Relaxed point defects in HfNiSn (F-43m)

Each is one defect in a periodic cell, named by the atoms that it adds and removes. Nearby atoms may have rearranged, and its site needn't be the most stable one. Unless it was free, the lattice is the bulk crystal's, which may come from another functional.

One Ni vacancy (Hf20Ni19Sn20), relaxed in r2SCAN:
59
Lattice="-3.0383 6.0766 9.1149 9.1149 6.0766 3.0383 3.0383 6.0766 -9.1149" pbc="T T T"
Hf 3.088 6.125 -9.067
Sn 3.042 6.078 -6.079
Sn 6.075 9.113 -6.08
Ni 1.522 7.601 -4.56
Ni 10.637 10.637 -4.562
Sn 3.036 9.113 -3.054
Hf 3.036 6.073 -3.036
Hf 6.077 9.116 -3.038
Sn 9.115 9.113 -3.04
Hf 9.114 12.152 -3.038
Ni 1.524 4.554 -1.516
Ni 4.556 7.593 -1.523
Ni 1.515 10.634 -1.519
Ni 7.596 10.634 -1.519
Sn 0.002 3.037 0.003
Hf 2.99 2.99 0.049
Sn 3.037 6.061 0.001
Hf 6.076 6.076 -0.002
Sn 0.001 9.13 0.002
Hf 3.039 9.109 -0.006
Sn 6.076 9.113 0.001
Hf 9.115 9.116 0
Sn 3.035 12.155 0.002
Hf 6.077 12.152 0
Sn 9.116 12.155 0.001
Hf 9.113 15.192 0
Ni 4.558 4.557 1.515
Ni 1.519 7.596 1.519
Ni 7.599 7.59 1.522
Ni 4.554 10.637 1.524
Ni 7.592 13.675 1.521
Hf 0.048 2.99 2.989
Sn 0.002 6.061 3.037
Hf 3.044 6.082 3.039
Sn 6.093 6.078 3.036
Hf -0.001 9.109 3.044
Sn 3.037 9.13 3.037
Hf 6.075 9.119 3.036
Hf 2.989 12.202 2.99
Sn 6.06 12.155 3.04
Hf 9.109 12.159 3.037
Hf 6.079 15.195 3.041
Ni 1.514 4.554 4.554
Ni -1.518 7.593 4.561
Ni 4.561 7.599 4.556
Ni 1.524 10.634 4.558
Ni 7.596 10.634 4.562
Ni 4.554 13.667 4.555
Hf 0.002 6.073 6.075
Sn 3.037 6.079 6.076
Sn 0.002 9.113 6.093
Hf 3.04 9.116 6.076
Sn 6.092 9.114 6.076
Sn 3.038 12.154 6.061
Hf 6.077 12.152 6.079
Ni 1.517 7.601 7.599
Ni 4.557 10.634 7.596
Sn 3.023 9.114 9.115
Sn 6.077 12.154 9.131
